Relaxed point defects in ZrNb5C4 (C2/m)

Each is one defect in a periodic cell, named by the atoms that it adds and removes. Nearby atoms may have rearranged, and its site needn't be the most stable one. Unless it was free, the lattice is the bulk crystal's, which may come from another functional.

One interstitial He atom (C24HeNb30Zr6), relaxed in r2SCAN with the lattice free:
61
Lattice="-13.8603 0 -0.0544 8.5202 -4.7509 -6.1477 -17.0403 0 12.2954" pbc="T T T"
Nb 0.796 -3.162 -3.11
Nb -8.714 -3.169 -2.065
Nb -1.808 -1.588 -2.03
C -6.557 -3.168 -1.662
C 0.359 -1.583 -1.641
Nb -11.313 -1.58 -1.034
Nb -4.378 -3.168 -0.943
C -9.134 -1.585 -0.614
C -2.205 -3.156 -0.537
Zr -13.844 -3.163 -0.065
Zr -6.915 -1.584 -0.042
C -11.618 -3.181 0.46
C -4.696 -1.583 0.529
C -11.619 0 0.497
Nb -9.447 -3.168 0.878
Nb -2.517 -1.582 0.937
Nb -9.443 0 0.861
C -14.209 -1.58 1.55
C -7.274 -3.167 1.581
C -7.267 0 1.584
Nb -12.043 -1.655 1.907
Nb -5.12 -3.164 1.99
Nb -5.115 0 1.981
Nb -14.614 -3.17 3.03
Nb -7.724 -1.589 3.037
Nb -14.629 0 3.031
He -11.784 0 3.061
Nb -10.328 -3.163 4.117
Nb -17.235 -1.582 4.082
Nb -10.246 0 4.187
C -8.161 -3.168 4.507
C -15.077 -1.583 4.485
C -8.141 0 4.522
Nb -19.833 -3.171 5.113
Nb -19.829 0 5.13
Nb -12.899 -1.583 5.205
C -17.654 -3.166 5.533
C -17.649 0 5.537
C -10.725 -1.595 5.611
Zr -15.435 -3.167 6.106
Zr -22.364 -1.588 6.083
Zr -15.433 0 6.111
C -20.138 -1.57 6.607
C -13.216 -3.168 6.677
C -13.213 0 6.692
Nb -17.967 -1.583 7.025
Nb -11.037 -3.169 7.085
Nb -11.033 0 7.099
C -22.729 -3.171 7.698
C -15.794 -1.584 7.728
C -22.71 0 7.713
Nb -20.563 -3.096 8.054
Nb -13.641 -1.587 8.138
Nb -20.547 0 8.091
Nb -23.135 -1.581 9.177
Nb -16.256 0 9.19
Nb -25.753 0 10.231
C -23.599 0 10.631
Nb -21.422 0 11.328
C -19.248 0 11.731
Zr -17.024 0 12.277

One interstitial B atom (BC32Nb40Zr8), relaxed in r2SCAN with the lattice free:
81
Lattice="13.8585 0 0.062 -12.2722 -6.3349 -6.2325 -12.2722 6.3349 -6.2325" pbc="T T T"
C -22.336 -0.002 -11.947
Nb -20.155 -0.002 -11.528
C -11.079 -1.588 -10.828
C -17.97 -0.002 -10.822
C -11.079 1.584 -10.828
Nb -8.923 -1.558 -10.41
Nb -15.809 -0.002 -10.435
Nb -8.923 1.553 -10.41
Nb -18.425 -1.58 -9.361
Nb -18.425 1.576 -9.361
Nb -11.425 -0.002 -9.333
B -9.296 -0.002 -8.823
Nb -14.092 -1.59 -8.267
Nb -14.092 1.586 -8.267
Nb -7.146 -3.187 -8.23
Nb -7.157 -0.002 -8.198
Nb -7.146 3.183 -8.23
C -11.951 -1.585 -7.889
C -11.951 1.581 -7.889
C -4.989 -3.171 -7.832
C -4.946 -0.002 -7.828
C -4.989 3.166 -7.832
Nb -9.739 -4.735 -7.195
Nb -2.82 -3.17 -7.154
Nb -9.725 -1.547 -7.204
Nb -9.725 1.543 -7.204
Nb -2.82 3.166 -7.154
Nb -9.739 4.731 -7.195
Nb -2.808 -0.002 -7.149
C -7.569 -4.756 -6.774
C -7.556 -1.598 -6.75
C -7.556 1.593 -6.75
C -7.569 4.752 -6.774
C -0.638 -3.17 -6.75
C -0.631 -0.002 -6.748
C -0.638 3.166 -6.75
Zr -12.271 -3.165 -6.263
Zr -12.271 3.161 -6.263
Zr -5.351 -4.754 -6.211
Zr -5.34 -1.587 -6.21
Zr -12.278 -0.002 -6.244
Zr -5.34 1.582 -6.21
Zr -5.351 4.749 -6.211
C -3.133 -4.752 -5.661
C -10.049 -3.17 -5.692
C -3.125 -1.586 -5.656
C -10.051 -0.002 -5.675
C -3.125 1.582 -5.656
C -10.049 3.166 -5.692
C -3.133 4.747 -5.661
Nb -0.956 -4.748 -5.259
Nb -7.89 -3.177 -5.276
Nb -0.953 -1.588 -5.256
Nb -0.953 1.583 -5.256
Nb -7.89 3.172 -5.276
Nb -0.956 4.744 -5.259
Nb -7.868 -0.002 -5.248
C -5.695 -3.172 -4.587
C 1.225 -1.584 -4.577
C -5.691 -0.002 -4.586
C 1.225 1.58 -4.577
C -5.695 3.168 -4.587
Nb -3.537 -3.171 -4.199
Nb 3.388 -1.605 -4.174
Nb -3.536 -0.002 -4.199
Nb 3.388 1.601 -4.174
Nb -3.537 3.166 -4.199
Nb 0.801 -3.14 -3.105
Nb -6.142 -1.589 -3.13
Nb 0.797 -0.002 -3.106
Nb -6.142 1.585 -3.13
Nb 0.801 3.136 -3.105
Nb -1.828 -1.589 -2.04
Nb 5.121 -0.002 -2
Nb -1.828 1.584 -2.04
C 0.335 -1.586 -1.656
C 0.335 1.582 -1.656
C 7.276 -0.002 -1.603
Nb 9.453 -0.002 -0.922
C 11.628 -0.002 -0.519
Zr -0.016 -0.002 -0.051

One interstitial N atom (C32NNb40Zr8), relaxed in r2SCAN with the lattice free:
81
Lattice="13.8469 0 0.0599 -12.2609 -6.3346 -6.2124 -12.2609 6.3346 -6.2124" pbc="T T T"
C -22.32 0.012 -11.887
Nb -20.145 0.012 -11.473
C -11.066 -1.57 -10.772
C -17.952 0.012 -10.776
C -11.066 1.594 -10.772
Nb -15.795 0.012 -10.387
Nb -8.921 -1.528 -10.33
Nb -8.921 1.552 -10.33
Nb -4.577 -1.566 -9.267
Nb -11.368 0.012 -9.276
Nb -4.577 1.59 -9.267
N -9.307 0.012 -8.78
Nb -7.147 -3.178 -8.208
Nb -14.066 -1.571 -8.232
Nb -7.184 0.012 -8.199
Nb -14.066 1.595 -8.232
Nb -7.147 3.202 -8.208
C -4.984 -3.156 -7.803
C -11.933 -1.569 -7.847
C -4.96 0.012 -7.802
C -11.933 1.593 -7.847
C -4.984 3.18 -7.803
Nb -9.716 -1.527 -7.198
Nb -9.716 1.551 -7.198
Nb -9.737 -4.72 -7.145
Nb -2.816 -3.155 -7.125
Nb -2.809 0.012 -7.122
Nb -2.816 3.179 -7.125
Nb -9.737 4.744 -7.145
C -7.569 -4.741 -6.746
C -0.637 -3.154 -6.716
C -7.559 -1.58 -6.738
C -0.629 0.012 -6.717
C -7.559 1.604 -6.738
C -0.637 3.178 -6.716
C -7.569 4.765 -6.746
Zr -5.349 -4.74 -6.184
Zr -12.256 -3.153 -6.223
Zr -5.346 -1.57 -6.194
Zr -5.346 1.594 -6.194
Zr -12.256 3.177 -6.223
Zr -5.349 4.764 -6.184
Zr 1.581 0.012 -6.146
C -10.042 -3.158 -5.658
C -10.042 3.182 -5.658
C -3.131 -4.738 -5.633
C -3.128 -1.572 -5.633
C -10.042 0.012 -5.65
C -3.128 1.596 -5.633
C -3.131 4.762 -5.633
Nb -7.889 -3.163 -5.258
Nb -7.889 3.187 -5.258
Nb -0.953 -4.736 -5.22
Nb -0.953 -1.573 -5.227
Nb -7.868 0.012 -5.228
Nb -0.953 1.597 -5.227
Nb -0.953 4.76 -5.22
C -5.694 -3.158 -4.567
C -5.685 0.012 -4.567
C -5.694 3.182 -4.567
C 1.224 -1.569 -4.549
C 1.224 1.593 -4.549
Nb -3.541 -3.155 -4.176
Nb 3.39 -1.595 -4.158
Nb -3.539 0.012 -4.181
Nb 3.39 1.619 -4.158
Nb -3.541 3.179 -4.176
Nb 0.807 -3.119 -3.079
Nb -6.145 -1.575 -3.115
Nb 0.803 0.012 -3.08
Nb -6.145 1.599 -3.115
Nb 0.807 3.143 -3.079
Nb -1.827 -1.577 -2.023
Nb 5.111 0.012 -1.986
Nb -1.827 1.601 -2.023
C 0.334 -1.571 -1.633
C 7.268 0.012 -1.591
C 0.334 1.595 -1.633
Nb 9.445 0.012 -0.91
C 11.618 0.012 -0.501
Zr -0.018 0.012 -0.038

One interstitial F atom (C32FNb40Zr8), relaxed in r2SCAN with the lattice free:
81
Lattice="13.8297 0 -0.006 -12.2163 -6.34 -6.1736 -12.2163 6.34 -6.1736" pbc="T T T"
Zr -10.6 -0.003 -12.338
C -22.208 -0.003 -11.791
Nb -20.023 -0.003 -11.37
C -10.927 -1.577 -10.687
C -17.835 -0.003 -10.7
C -10.927 1.572 -10.687
Nb -8.749 -1.636 -10.37
Nb -8.749 1.63 -10.37
Nb -15.645 -0.003 -10.326
Nb -11.792 -0.003 -9.356
Nb -18.279 -1.596 -9.25
Nb -18.279 1.591 -9.25
F -9.477 -0.003 -8.743
Nb -7.08 -3.17 -8.178
Nb -14.034 -1.587 -8.171
Nb -6.985 -0.003 -8.179
Nb -14.034 1.581 -8.171
Nb -7.08 3.164 -8.178
C -4.932 -3.174 -7.791
C -11.833 -1.587 -7.782
C -4.923 -0.003 -7.784
C -11.833 1.581 -7.782
C -4.932 3.168 -7.791
Nb -9.683 -4.768 -7.121
Nb -2.763 -3.17 -7.117
Nb -9.697 -1.648 -7.057
Nb -2.767 -0.003 -7.101
Nb -9.697 1.643 -7.057
Nb -2.763 3.165 -7.117
Nb -9.683 4.763 -7.121
C -7.499 -4.759 -6.712
C -0.6 -3.172 -6.727
C -7.503 -1.581 -6.73
C -0.602 -0.003 -6.718
C -7.503 1.575 -6.73
C -0.6 3.166 -6.727
C -7.499 4.754 -6.712
Zr -5.279 -4.762 -6.161
Zr 1.599 -3.175 -6.175
Zr -5.285 -1.596 -6.152
Zr 1.613 -0.003 -6.171
Zr -5.285 1.591 -6.152
Zr 1.599 3.169 -6.175
Zr -5.279 4.757 -6.161
C -3.068 -4.759 -5.62
C -10.002 -3.175 -5.617
C -3.072 -1.585 -5.615
C -9.998 -0.003 -5.619
C -3.072 1.58 -5.615
C -10.002 3.17 -5.617
C -3.068 4.753 -5.62
Nb -0.914 -4.756 -5.245
Nb -7.808 -3.187 -5.215
Nb -0.909 -1.586 -5.218
Nb -7.82 -0.003 -5.234
Nb -0.909 1.581 -5.218
Nb -7.808 3.182 -5.215
Nb -0.914 4.75 -5.245
C -5.633 -3.173 -4.535
C 1.278 -1.589 -4.536
C -5.64 -0.003 -4.534
C 1.278 1.583 -4.536
C -5.633 3.168 -4.535
Nb -3.468 -3.166 -4.156
Nb 3.421 -1.58 -4.155
Nb -3.481 -0.003 -4.156
Nb 3.421 1.574 -4.155
Nb -3.468 3.161 -4.156
Nb 0.763 -3.169 -3.095
Nb 7.731 -1.586 -3.084
Nb 0.791 -0.003 -3.084
Nb 7.731 1.58 -3.084
Nb 0.763 3.163 -3.095
Nb -1.801 -1.584 -2.007
Nb 5.119 -0.003 -1.989
Nb -1.801 1.578 -2.007
C 0.368 -1.586 -1.609
C 7.276 -0.003 -1.62
C 0.368 1.58 -1.609
Nb 9.449 -0.003 -0.952
C 11.616 -0.003 -0.56

One interstitial S atom (C32Nb40SZr8), relaxed in r2SCAN with the lattice free:
81
Lattice="-13.8635 -0.0058 -0.0046 15.4734 -6.3539 -6.196 -15.4787 -6.3654 6.1945" pbc="T T T"
C 3.794 -6.387 -5.625
Nb 5.993 -6.39 -5.253
C 8.131 -6.384 -4.567
C 1.228 -7.972 -4.538
C 1.227 -4.798 -4.538
Nb 3.371 -7.977 -4.169
Nb 3.374 -4.797 -4.166
Nb 10.273 -6.334 -4.146
Nb 7.794 -8.185 -3.17
Nb -5.984 -4.629 -3.16
Nb 0.773 -9.564 -3.071
Nb 0.769 -6.38 -3.072
Nb 0.757 -3.215 -3.069
C -3.947 -4.779 -2.588
Nb -8.802 -9.587 -1.998
Nb -1.817 -8.003 -2
Nb 4.783 -6.384 -2
Nb -1.85 -4.788 -1.978
Nb -8.779 -3.194 -1.997
S -6.729 -6.403 -1.755
C -6.634 -9.581 -1.638
C 0.33 -7.976 -1.601
C 0.368 -4.797 -1.598
C -6.632 -3.213 -1.643
Nb -4.328 -6.321 -0.964
Nb -4.387 -3.257 -0.97
Nb -11.374 -11.165 -0.929
Nb -4.42 -9.548 -0.932
Nb -11.39 -7.985 -0.901
Nb -11.379 -4.798 -0.897
Nb -11.368 -1.619 -0.932
C -9.191 -11.167 -0.531
C -2.252 -9.57 -0.535
C -9.215 -8.005 -0.52
C -2.231 -6.393 -0.512
C -9.204 -4.786 -0.522
C -2.234 -3.197 -0.512
C -9.179 -1.619 -0.533
Zr -6.961 -11.166 -0.039
Zr -13.902 -9.574 0.026
Zr -13.899 -6.391 0.023
Zr -13.891 -3.211 0.021
Zr -6.936 -1.624 -0.01
Zr -13.897 -0.032 0.022
Zr -6.974 -8.024 0.068
Zr -6.979 -4.769 0.08
C -4.739 -11.16 0.548
C -4.729 -7.975 0.547
C -11.687 -9.573 0.578
C -11.693 -6.392 0.591
C -4.72 -4.798 0.57
C -11.678 -3.211 0.578
C -4.721 -1.615 0.574
Nb -9.515 -3.204 0.949
Nb -2.562 -11.154 0.953
Nb -9.523 -9.574 0.956
Nb -2.57 -7.992 0.966
Nb -9.51 -6.396 0.991
Nb -2.543 -4.791 1.002
Nb -2.567 -1.612 0.969
C -7.33 -9.54 1.598
C -7.318 -6.394 1.618
C -7.304 -3.257 1.599
C -14.258 -7.986 1.658
C -14.242 -4.802 1.661
Nb -5.148 -9.607 2.044
Nb -12.113 -7.985 2.049
Nb -5.128 -6.415 2.014
Nb -12.105 -4.8 2.045
Nb -5.113 -3.191 2.019
Nb -21.6 -7.918 3.12
Nb -14.71 -6.398 3.122
Nb -21.607 -4.848 3.116
Nb -17.301 -7.96 4.203
Nb -24.264 -6.402 4.193
Nb -17.301 -4.804 4.203
C -15.15 -7.981 4.593
C -22.095 -6.399 4.575
C -15.155 -4.803 4.591
Nb -19.889 -6.417 5.274
C -17.728 -6.391 5.664
